Relaxed surfaces of Mn4Si7 (P-4c2)

Miller indices refer to the conventional cell with roughly a = 5.5 Å, c = 17.5 Å. A slab's termination, or an adsorbate's site, needn't be the most stable one. Unless it was free, the lattice is the bulk crystal's, which may come from another functional.

A (112) slab with N added as an adsorbate (Mn48NSi84), relaxed in RPBE with the first 90 atoms held:
133
Lattice="7.8206 0 0 0 19.114 0 0 0 24.984" pbc="T T F"
Mn 0.047 7.821 6.096
Si 3.544 14.252 6.07
Si 7.754 5.418 6.32
Si 2.012 6.618 6.31
Si 0.496 13.984 6.3
Mn 5.886 13.967 6.387
Si 0.044 2.804 6.534
Si 1.327 9.833 6.544
Si 2.141 1.614 6.696
Mn 1.903 4.221 6.687
Si 6.086 9.196 6.726
Mn 3.82 9.964 6.835
Si 1.648 17.975 6.946
Mn 0.063 0.494 6.984
Mn 1.985 15.696 7.15
Si 7.318 16.157 7.088
Si 5.236 11.874 7.256
Mn 5.897 6.204 7.368
Si 4.637 15.906 7.371
Si 3.854 5.059 7.503
Si 2.574 11.978 7.456
Si 5.825 3.77 7.577
Mn 0.075 12.096 7.596
Si 5.691 1.008 7.691
Si 4.242 7.823 7.695
Mn 3.923 2.542 7.831
Si 3.766 18.462 8.046
Mn 1.945 8.152 8.186
Mn 5.916 17.75 8.177
Si 7.381 7.678 8.341
Mn 3.852 13.866 8.448
Si 6.491 14.175 8.509
Mn 7.794 4.241 8.633
Si 1.343 13.989 8.625
Si 1.714 5.836 8.748
Si 0.571 10.126 8.838
Si 7.783 1.812 8.897
Si 2 3.162 8.877
Mn 1.981 0.636 9.037
Si 3.214 10.096 9.009
Mn 5.868 10.223 8.986
Si 0.204 18.246 9.081
Si 2.516 16.355 9.312
Mn 0.049 15.898 9.44
Mn 3.924 6.387 9.555
Si 6.196 5.623 9.659
Mn 1.977 12.073 9.817
Si 4.604 12.131 9.804
Si 7.171 12.185 9.796
Mn 5.881 2.502 9.93
Si 3.913 1.328 10.047
Si 4.102 4.021 9.962
Si 5.545 16.282 10.062
Si 5.243 8.286 10.184
Si 5.949 19.094 10.172
Si 2.535 8.169 10.439
Mn 0.004 8.461 10.446
Mn 3.931 17.969 10.378
Mn 5.866 14.033 10.714
Si 3.391 14.404 10.662
Mn 1.965 4.555 10.842
Si 7.63 3.6 10.992
Si 0.515 14.304 11.128
Mn 0.03 0.779 11.242
Si 1.874 2.153 11.249
Si 1.28 10.336 11.242
Mn 3.918 10.336 11.242
Si 6.507 10.336 11.242
Si 1.874 18.518 11.235
Si 0.515 6.367 11.356
Si 7.63 17.071 11.492
Mn 1.965 16.116 11.643
Si 3.391 6.268 11.822
Mn 5.866 6.638 11.77
Mn 0.004 12.21 12.038
Si 2.535 12.502 12.045
Mn 3.931 2.703 12.106
Si 5.949 1.577 12.312
Si 5.243 12.385 12.3
Si 3.913 0.23 12.437
Si 5.545 4.389 12.422
Si 4.102 16.65 12.523
Mn 5.881 18.169 12.554
Si 4.604 8.541 12.68
Si 7.171 8.486 12.688
Mn 1.977 8.598 12.667
Si 6.196 15.048 12.825
Mn 3.924 14.284 12.929
Mn 0.049 4.773 13.044
Si 2.516 4.316 13.172
Mn 1.978 0.931 13.437
Si 0.204 2.433 13.396
Mn 5.903 10.465 13.5
Si 3.261 10.594 13.503
Si 0.628 10.551 13.617
Si 2.005 17.508 13.61
Si 7.792 18.864 13.574
Si 1.672 14.806 13.693
Si 1.345 6.675 13.828
Mn 7.794 16.454 13.841
Si 6.483 6.479 13.982
Mn 3.847 6.809 14.044
Si 7.141 12.8 14.122
Mn 5.914 2.919 14.304
Si 3.796 2.114 14.446
Mn 1.921 12.499 14.369
Mn 3.918 18.17 14.647
Si 5.719 0.545 14.792
Mn 0.034 8.65 14.902
Si 4.365 12.793 14.868
Si 5.814 16.934 14.906
Si 2.561 8.662 15.026
Si 3.848 15.621 14.99
Si 4.609 4.737 15.096
Mn 5.915 14.512 15.09
Si 5.118 8.655 15.199
Mn 1.969 4.995 15.328
Si 7.317 4.493 15.401
Mn 0.073 1.095 15.482
Si 1.688 2.709 15.506
Mn 3.89 10.661 15.69
Si 6.346 10.702 15.806
Mn 1.91 16.487 15.818
Si 2.14 19.082 15.792
Si 1.359 10.747 15.941
Si 0.022 17.92 15.957
Mn 5.864 6.649 16.107
Si 0.466 6.697 16.138
Si 1.889 14.116 16.129
Si 7.694 15.445 16.156
Mn 7.669 13.014 16.282
Si 3.538 6.352 16.456
N 7.708 11.279 16.894

A (112) slab with N added as an adsorbate (Mn48NSi84), relaxed in RPBE with the first 90 atoms held:
133
Lattice="7.8206 0 0 0 19.114 0 0 0 24.984" pbc="T T F"
Mn 0.047 7.821 6.096
Si 3.544 14.252 6.07
Si 7.754 5.418 6.32
Si 2.012 6.618 6.31
Si 0.496 13.984 6.3
Mn 5.886 13.967 6.387
Si 0.044 2.804 6.534
Si 1.327 9.833 6.544
Si 2.141 1.614 6.696
Mn 1.903 4.221 6.687
Si 6.086 9.196 6.726
Mn 3.82 9.964 6.835
Si 1.648 17.975 6.946
Mn 0.063 0.494 6.984
Mn 1.985 15.696 7.15
Si 7.318 16.157 7.088
Si 5.236 11.874 7.256
Mn 5.897 6.204 7.368
Si 4.637 15.906 7.371
Si 3.854 5.059 7.503
Si 2.574 11.978 7.456
Si 5.825 3.77 7.577
Mn 0.075 12.096 7.596
Si 5.691 1.008 7.691
Si 4.242 7.823 7.695
Mn 3.923 2.542 7.831
Si 3.766 18.462 8.046
Mn 1.945 8.152 8.186
Mn 5.916 17.75 8.177
Si 7.381 7.678 8.341
Mn 3.852 13.866 8.448
Si 6.491 14.175 8.509
Mn 7.794 4.241 8.633
Si 1.343 13.989 8.625
Si 1.714 5.836 8.748
Si 0.571 10.126 8.838
Si 7.783 1.812 8.897
Si 2 3.162 8.877
Mn 1.981 0.636 9.037
Si 3.214 10.096 9.009
Mn 5.868 10.223 8.986
Si 0.204 18.246 9.081
Si 2.516 16.355 9.312
Mn 0.049 15.898 9.44
Mn 3.924 6.387 9.555
Si 6.196 5.623 9.659
Mn 1.977 12.073 9.817
Si 4.604 12.131 9.804
Si 7.171 12.185 9.796
Mn 5.881 2.502 9.93
Si 3.913 1.328 10.047
Si 4.102 4.021 9.962
Si 5.545 16.282 10.062
Si 5.243 8.286 10.184
Si 5.949 19.094 10.172
Si 2.535 8.169 10.439
Mn 0.004 8.461 10.446
Mn 3.931 17.969 10.378
Mn 5.866 14.033 10.714
Si 3.391 14.404 10.662
Mn 1.965 4.555 10.842
Si 7.63 3.6 10.992
Si 0.515 14.304 11.128
Mn 0.03 0.779 11.242
Si 1.874 2.153 11.249
Si 1.28 10.336 11.242
Mn 3.918 10.336 11.242
Si 6.507 10.336 11.242
Si 1.874 18.518 11.235
Si 0.515 6.367 11.356
Si 7.63 17.071 11.492
Mn 1.965 16.116 11.643
Si 3.391 6.268 11.822
Mn 5.866 6.638 11.77
Mn 0.004 12.21 12.038
Si 2.535 12.502 12.045
Mn 3.931 2.703 12.106
Si 5.949 1.577 12.312
Si 5.243 12.385 12.3
Si 3.913 0.23 12.437
Si 5.545 4.389 12.422
Si 4.102 16.65 12.523
Mn 5.881 18.169 12.554
Si 4.604 8.541 12.68
Si 7.171 8.486 12.688
Mn 1.977 8.598 12.667
Si 6.196 15.048 12.825
Mn 3.924 14.284 12.929
Mn 0.049 4.773 13.044
Si 2.516 4.316 13.172
Mn 1.979 0.918 13.45
Si 0.205 2.425 13.403
Mn 5.873 10.421 13.468
Si 3.217 10.573 13.465
Si 1.994 17.524 13.6
Si 7.775 18.859 13.592
Si 0.489 10.581 13.677
Si 1.783 14.889 13.743
Mn 7.795 16.403 13.847
Si 1.348 6.676 13.857
Si 6.498 6.494 13.975
Mn 3.87 6.781 14.03
Si 7.56 13.289 14.064
Mn 5.917 2.918 14.306
Mn 1.927 12.511 14.349
Si 3.749 2.253 14.436
Mn 3.919 18.123 14.652
Si 5.676 0.559 14.789
Mn 0.112 8.556 14.895
Si 4.099 12.994 14.946
Si 5.841 16.924 14.909
Si 2.663 8.628 15.005
Si 3.878 15.663 15.002
Si 4.656 4.76 15.115
Mn 5.895 14.462 15.107
Si 5.293 8.789 15.214
Mn 1.995 4.959 15.335
Si 7.323 4.511 15.396
Mn 0.057 1.058 15.5
Si 6.032 11.751 15.481
Si 1.633 2.691 15.554
Mn 3.871 10.706 15.608
Mn 1.886 16.437 15.792
Si 2.141 19.063 15.786
Si 1.457 10.637 15.909
Si 0.04 17.873 15.966
Mn 5.902 6.694 16.103
Si 0.517 6.676 16.188
Si 1.973 14.135 16.159
Si 7.69 15.299 16.233
Si 3.558 6.392 16.424
Mn 0.058 12.785 16.417
N 0.622 11.437 17.244
